Relaxed surfaces of Ba2VI6 (P21/c)

Miller indices refer to the conventional cell with roughly a = 7.7 Å, b = 8.8 Å, c = 13.4 Å, beta = 124.7°. A slab's termination, or an adsorbate's site, needn't be the most stable one. Unless it was free, the lattice is the bulk crystal's, which may come from another functional.

A (10-2) slab (8 Ba, 24 I and 4 V atoms, net moment 12 μB), relaxed in r2SCAN+rVV10+U with the first 16 atoms held:
36
Lattice="8.6917 0 0 0 13.2856 0 0 0 26.2514" pbc="T T F"
I 6.931 3.492 10.772
I 6.106 10.134 10.772
Ba 5.275 6.608 11.288
Ba 7.762 13.251 11.288
I 2.861 4.172 11.743
I 1.485 10.815 11.743
I 4.49 0.502 12.219
I 8.548 7.144 12.219
I 0.144 1.859 14.033
I 4.202 8.501 14.033
I 5.831 4.831 14.509
I 7.207 11.473 14.509
Ba 3.416 2.395 14.964
Ba 0.93 9.038 14.964
I 1.76 5.511 15.48
I 2.586 12.154 15.48
I 4.128 4.354 7.958
I 0.217 10.996 7.958
I 5.785 0.575 8.344
I 7.252 7.218 8.344
Ba 0.947 4.908 9.083
Ba 3.399 11.55 9.083
I 1.713 1.346 9.227
I 2.632 7.989 9.227
V 4.329 2.405 9.999
V 0.017 9.048 9.999
V 4.363 6.598 16.252
V 8.675 13.241 16.252
I 6.059 1.015 17.024
I 6.978 7.657 17.024
Ba 7.744 4.095 17.168
Ba 5.293 10.738 17.168
I 1.439 1.786 17.908
I 2.907 8.428 17.908
I 4.563 4.649 18.293
I 8.474 11.292 18.293

A (100) slab (8 Ba, 24 I and 4 V atoms, net moment 12 μB), relaxed in r2SCAN+rVV10+U:
36
Lattice="8.6917 0 0 0 13.1422 0 0 0 26.591" pbc="T T F"
I 5.683 3.438 7.809
I 7.354 10.009 7.809
Ba 7.678 0.439 8.684
Ba 5.359 7.01 8.684
I 1.636 2.694 8.834
I 2.71 9.265 8.834
I 8.631 6.349 9.154
I 4.406 12.92 9.154
V 4.236 2.456 10.109
V 0.11 9.027 10.109
I 4.135 5.098 11.22
I 0.211 11.669 11.22
I 6.799 2.172 11.523
I 6.239 8.743 11.523
Ba 0.841 4.394 11.91
Ba 3.505 10.965 11.91
I 2.836 1.487 12.454
I 1.51 8.058 12.454
I 7.182 5.671 14.137
I 5.855 12.242 14.137
Ba 5.186 2.764 14.681
Ba 7.851 9.335 14.681
I 2.453 4.986 15.068
I 1.893 11.557 15.068
I 8.481 2.06 15.371
I 4.557 8.631 15.371
V 8.582 4.702 16.482
V 4.456 11.273 16.482
I 4.285 0.809 17.437
I 0.061 7.38 17.437
I 5.982 4.464 17.757
I 7.055 11.035 17.757
Ba 1.014 0.148 17.907
Ba 3.332 6.719 17.907
I 1.338 3.72 18.782
I 3.008 10.291 18.782

A (10-3) slab (12 Ba, 36 I and 6 V atoms, net moment 18 μB), relaxed in r2SCAN+rVV10+U with the first 20 atoms held:
54
Lattice="8.6917 0 0 0 18.6077 0 0 0 28.7302" pbc="T T F"
I 1.485 2.266 12.073
I 5.831 10.07 12.279
I 0.144 7.107 12.808
I 1.76 11.033 12.971
Ba 5.275 16.752 13.03
V 4.346 12.336 13.27
Ba 3.416 7.921 13.511
I 6.931 13.639 13.57
I 8.548 17.565 13.732
I 2.861 14.602 14.262
I 7.207 3.799 14.468
I 4.202 0.836 14.998
I 2.586 4.761 15.16
Ba 7.762 10.48 15.219
V 0 6.064 15.46
Ba 0.93 1.649 15.7
I 6.106 7.367 15.759
I 4.49 11.293 15.922
I 1.485 8.33 16.452
I 5.831 16.135 16.657
I 5.703 4.021 7.753
I 1.867 4.991 8.397
I 0.176 1.225 8.463
I 6.871 7.548 8.894
V 4.347 6.226 8.993
Ba 5.549 10.67 9.009
I 8.554 12.088 8.968
Ba 3.402 2.023 9.329
I 2.931 8.57 9.707
I 7.212 16.372 10.067
Ba 7.834 4.374 10.551
I 4.174 13.409 10.581
I 2.61 17.304 10.612
V 0.007 0.011 11.028
I 6.133 1.334 11.411
Ba 0.87 14.258 11.389
I 4.563 5.199 11.571
I 0.217 13.201 17.159
Ba 5.216 4.143 17.341
I 1.787 17.067 17.32
V 4.352 18.389 17.702
I 6.956 1.097 18.118
I 8.52 4.992 18.149
Ba 3.488 14.026 18.18
I 2.866 2.028 18.663
I 7.276 9.83 19.023
Ba 7.748 16.377 19.401
Ba 1.203 7.73 19.721
V 0.001 12.174 19.737
I 4.208 6.313 19.762
I 2.525 10.853 19.837
I 6.213 13.409 20.334
I 4.521 17.175 20.267
I 1.357 14.379 20.977

A (011) slab (8 Ba, 24 I and 4 V atoms, net moment 12 μB), relaxed in r2SCAN+rVV10+U:
36
Lattice="7.4799 0 0 -0.1266 13.9353 0 0 0 27.5145" pbc="T T F"
I 2.448 11.275 8.075
Ba 0.435 0.003 8.36
I 0.699 7.44 8.355
I 1.234 3.317 8.626
I 4.546 0.722 8.716
I 5.018 4.96 8.83
Ba 3.885 8.144 9.418
I 6.102 11.053 9.545
V -0.019 5.443 10.221
V 3.714 12.412 10.415
Ba 3.482 2.805 11.306
I 1.377 13.762 11.452
I 2.364 5.999 11.82
I 6.242 7.464 11.996
I 3.023 10.179 12.048
I 6.793 3.396 12.122
I 5.003 13.613 12.723
Ba 7.14 10.752 12.876
Ba 0.339 5.511 14.638
I 2.477 2.651 14.791
I 0.687 12.867 15.392
I 4.457 6.084 15.467
I 1.238 8.799 15.519
I 5.116 10.265 15.695
I 6.103 2.502 16.063
Ba 3.998 13.458 16.208
V 3.766 3.852 17.099
V 0.019 10.821 17.293
I 1.378 5.21 17.97
Ba 3.595 8.12 18.096
I 2.462 11.303 18.685
I 3.06 1.606 18.799
I 6.246 12.946 18.889
Ba 7.171 2.325 19.154
I 6.781 8.824 19.16
I 5.032 4.989 19.44
